Relaxed point defects in SiZn2S4 (I-4)

Each is one defect in a periodic cell, named by the atoms that it adds and removes. Nearby atoms may have rearranged, and its site needn't be the most stable one. Unless it was free, the lattice is the bulk crystal's, which may come from another functional.

P in place of one S atom (PS31Si8Zn16, charge +1), relaxed in r2SCAN:
56
Lattice="-10.3108 0 0 0 -10.3108 0 -5.1554 -5.1554 10.5545" pbc="T T T"
Si -5.185 -10.316 0.033
Si -5.133 -5.12 0.035
Zn -7.741 -2.576 0.026
Zn -2.588 -2.567 0.031
P -9.539 -8.49 1.094
S -0.757 -6.893 1.062
S -3.909 -9.188 1.332
S -6.4 -6.252 1.318
S -9.062 -4.069 1.304
S -6.462 -1.112 1.348
S -1.278 -1.099 1.309
S -3.852 -4.027 1.351
Zn -5.164 -7.716 2.643
Zn -10.324 -2.575 2.616
Zn -5.165 -2.575 2.648
Zn -10.096 -8.017 3.254
S -8.875 -11.626 3.942
S -3.724 -11.63 3.98
S -6.609 -8.971 3.984
S -3.703 -6.472 3.967
S -11.764 -3.834 3.951
S -6.607 -3.842 3.973
S -11.844 -9.078 4.098
S -8.81 -6.411 4.096
Zn -10.282 -10.382 5.338
Zn -5.157 -10.306 5.281
Si -2.623 -7.704 5.34
Zn -5.154 -5.155 5.276
Zn -10.364 -5.116 5.318
Si -7.742 -2.578 5.266
Si -2.584 -2.58 5.277
Si -7.674 -7.727 5.356
S -11.608 -11.8 6.604
S -6.471 -11.768 6.57
S -8.976 -8.874 6.611
S -3.884 -8.83 6.627
S -11.643 -6.59 6.626
S -6.419 -6.613 6.65
S -9.03 -3.678 6.578
S -3.845 -3.709 6.582
Zn -12.77 -10.2 7.819
Zn -7.853 -5.233 7.824
Zn -7.723 -10.347 7.894
Zn -12.902 -5.12 7.929
S -6.415 -14.252 9.066
S -14.206 -11.498 9.052
S -11.45 -14.201 9.273
S -9.172 -11.539 9.271
S -6.325 -9.131 9.315
S -11.411 -9.007 9.275
S -9.214 -6.427 9.281
S -14.323 -6.321 9.337
Zn -7.844 -13.033 10.419
Si -15.314 -10.353 10.426
Si -5.312 -15.388 10.48
Zn -12.827 -12.765 10.477

P in place of one S atom (PS63Si16Zn32, charge -1), relaxed in r2SCAN:
112
Lattice="10.3108 10.3108 0 -10.3108 10.3108 0 0 10.3108 10.5545" pbc="T T T"
Si 5.15 5.156 0.006
Si -10.261 10.351 0.048
Zn -7.797 12.783 0.084
S -1.258 4.041 1.313
S -3.89 6.28 1.304
S 1.258 6.301 1.299
S -6.386 9.158 1.285
S -1.256 9.178 1.307
S 3.897 9.182 1.307
S -3.902 11.45 1.3
S 1.252 11.458 1.301
S 6.409 11.455 1.294
S -6.413 14.34 1.288
S -1.261 14.335 1.3
S 3.896 14.339 1.302
S -3.9 16.612 1.298
S 1.249 16.616 1.294
S -1.295 19.471 1.275
P -8.945 11.338 1.432
Zn -10.246 12.818 2.549
Zn -5.146 7.728 2.622
Zn 0.004 7.726 2.633
Zn 5.16 7.736 2.635
Zn -5.172 12.901 2.616
Zn -0.005 12.898 2.635
Zn 5.161 12.894 2.629
Zn -0.018 18.089 2.602
S -1.44 6.484 3.98
S -3.718 8.993 3.965
S 1.44 8.991 3.965
S -1.435 11.637 3.974
S 3.721 11.64 3.97
S -6.583 11.655 3.988
S -3.712 14.148 3.96
S 1.443 14.148 3.966
S -8.886 14.153 3.986
S 6.587 14.151 3.972
S -6.595 16.794 3.971
S -1.427 16.802 3.968
S 3.721 16.794 3.97
S -3.713 19.306 3.969
S 1.457 19.3 3.96
S -1.448 21.98 3.981
Zn 0.002 20.641 5.235
Si -2.583 7.74 5.277
Si 2.578 7.738 5.278
Zn -5.161 10.318 5.277
Zn 0.005 10.311 5.286
Si -7.742 12.911 5.273
Si -2.583 12.892 5.274
Si 2.578 12.889 5.28
Si 7.726 12.889 5.282
Zn -5.155 15.465 5.273
Zn 0.001 15.473 5.273
Zn 5.148 15.466 5.277
Si -2.571 18.05 5.271
Si 2.57 18.045 5.274
Zn -5.154 20.622 5.283
Zn 0 25.768 5.283
S -1.335 8.877 6.581
S -3.837 11.759 6.58
S 1.327 11.754 6.586
S -6.477 14.037 6.588
S -1.325 14.03 6.573
S 3.82 14.036 6.584
S -8.994 16.919 6.585
S -3.832 16.914 6.578
S 1.323 16.904 6.587
S 6.468 16.916 6.584
S -6.486 19.189 6.58
S -1.317 19.196 6.566
S 3.828 19.183 6.582
S -3.854 22.074 6.598
S 1.315 22.071 6.578
S -1.336 24.344 6.593
Zn -2.575 10.326 7.932
Zn -7.729 15.481 7.912
Zn -2.573 15.471 7.915
Zn 2.562 15.459 7.941
Zn 7.721 15.467 7.918
Zn -2.578 20.626 7.901
Zn 2.575 20.633 7.902
Zn -7.743 20.613 7.957
S -1.143 11.557 9.233
S -6.287 16.73 9.247
S -1.129 16.727 9.238
S 4.024 16.728 9.24
S -9.207 19.351 9.216
S -3.994 19.361 9.244
S 1.142 19.377 9.248
S 6.277 19.368 9.238
S -6.26 21.88 9.222
S -1.132 21.88 9.24
S 4.018 21.885 9.24
S 1.141 24.531 9.245
S -1.138 27.03 9.233
S -4.007 14.213 9.252
S 1.145 14.209 9.265
S -4.021 24.524 9.25
Zn -2.53 12.884 10.547
Si -5.15 15.469 10.547
Zn -2.569 18.032 10.55
Zn 7.734 18.048 10.546
Zn -7.758 18.079 10.521
Si -5.151 20.623 10.533
Si 5.157 20.626 10.55
Zn -2.584 23.196 10.549
Zn 2.581 23.206 10.547
Si -0.001 25.787 10.55
Si 0.001 15.455 10.552
Zn 2.582 18.04 10.551
Si -0.001 20.625 10.553

P in place of one S atom (PS63Si16Zn32, atomic moments summing to 0.5 μB), relaxed in r2SCAN:
112
Lattice="10.3108 10.3108 0 -10.3108 10.3108 0 0 10.3108 10.5545" pbc="T T T"
Si 0.023 5.134 0.004
Zn -2.562 7.714 0.013
Zn 2.586 7.723 0.006
Si 0.002 10.305 0.002
Si 5.159 10.304 0.002
Zn 2.585 12.88 0.002
Zn 7.758 12.864 0.016
Si 5.165 15.456 0.007
S -1.222 3.988 1.32
S -3.91 6.298 1.319
S 1.265 6.282 1.31
S -6.457 9.202 1.281
S -1.252 9.17 1.313
S 3.901 9.173 1.312
S -3.908 11.447 1.295
S 1.256 11.444 1.305
S 6.417 11.433 1.31
P -9.067 11.571 1.259
S -1.26 14.331 1.307
S 3.905 14.322 1.313
S -6.394 14.353 1.295
S -3.89 16.61 1.307
S 1.255 16.595 1.303
S -1.271 19.454 1.29
Zn 0.008 7.721 2.637
Zn -5.18 7.755 2.624
Zn -5.151 12.904 2.627
Zn 0.001 12.886 2.634
Zn 5.166 12.876 2.641
Zn -5.148 18.042 2.641
Zn -0.018 18.025 2.63
Zn 0.023 23.171 2.735
S -1.446 6.478 3.968
S -3.719 8.999 3.951
S 1.45 8.983 3.964
S -1.436 11.63 3.971
S 3.721 11.627 3.976
S -6.604 11.655 3.966
S -3.703 14.146 3.967
S 1.446 14.141 3.964
S 6.603 14.144 3.968
S -8.869 14.18 4.012
S -6.585 16.782 3.977
S -1.439 16.774 3.983
S 3.705 16.8 3.96
S -3.701 19.294 3.975
S 1.421 19.308 3.955
S -1.464 21.939 4.005
Si -2.588 7.738 5.263
Zn -5.159 10.316 5.263
Zn 0.008 10.304 5.272
Si -2.574 12.885 5.275
Si 2.58 12.885 5.275
Zn -5.147 15.457 5.284
Zn 0.008 15.453 5.283
Zn 5.154 15.47 5.259
Zn 10.291 15.483 5.302
Si -7.727 18.039 5.277
Si -2.574 18.033 5.286
Si 2.57 18.054 5.265
Zn -5.147 20.613 5.28
Zn -0.009 20.621 5.293
Si -2.595 23.2 5.299
Si 2.575 23.213 5.293
S -1.331 8.87 6.568
S 1.324 11.75 6.583
S -3.84 11.755 6.579
S -6.468 14.022 6.597
S -1.316 14.012 6.585
S 3.832 14.036 6.571
S -8.989 16.918 6.592
S -3.828 16.896 6.596
S 1.319 16.919 6.578
S 6.466 16.916 6.573
S -6.471 19.173 6.578
S -1.323 19.171 6.594
S 3.827 19.19 6.567
S -3.853 22.065 6.605
S 1.319 22.067 6.594
S -1.334 24.339 6.595
Zn -2.584 10.306 7.904
Zn -7.732 15.466 7.914
Zn -2.563 15.451 7.924
Zn 2.59 15.485 7.908
Zn 7.727 15.478 7.91
Zn -7.729 20.611 7.912
Zn -2.584 20.614 7.917
Zn 2.579 20.62 7.92
S -1.127 11.543 9.239
S 1.171 14.213 9.242
S -6.273 16.709 9.243
S 4.036 16.739 9.24
S -9.173 19.318 9.202
S 6.294 19.364 9.245
S -6.235 21.875 9.183
S -1.132 21.87 9.244
S 4.028 21.876 9.247
S -4.01 24.532 9.249
S -1.129 27.031 9.236
S -3.995 14.2 9.271
S -1.123 16.706 9.259
S -4.006 19.346 9.26
S 1.144 19.36 9.255
S 1.144 24.518 9.251
Zn 7.728 18.027 10.542
Si -5.152 20.624 10.531
Zn -7.65 23.186 10.526
Zn -2.573 23.197 10.548
Zn 2.569 28.328 10.525
Si 0.007 30.872 10.531
Si 5.171 15.482 10.553
Si -0.001 25.772 10.551
